Relaxed structures from a DFT study of gaseous WHF2; name: difluorohydridotungsten

They can include metastable forms and fragments. An ion may have rearranged or come apart. Learned potentials proposed many of the starting structures.

The neutral form of WHF2 (2 F, 1 H and 1 W atoms, quartet), relaxed in ωB97X-D3(BJ):
4
pbc="F F F"
W 0.001 -0.005 0.005
H -0.363 0.783 -1.483
F -1.366 -0.076 1.284
F 1.729 -0.703 0.194

The cation of WHF2 (2 F, 1 H and 1 W atoms, charge +1, triplet), relaxed in ωB97X-D3(BJ):
4
pbc="F F F"
W 0.075 -0.027 0.12
H -0.793 0.266 -1.286
F 1.719 0.631 -0.099
F -1.001 -0.87 1.266

The anion of WHF2 (2 F, 1 H and 1 W atoms, charge -1, triplet), relaxed in ωB97X-D3(BJ):
4
pbc="F F F"
W -0.122 -0.192 0.139
H 0.292 1.272 -0.653
F -1.856 -0.416 0.925
F 1.686 -0.664 -0.412
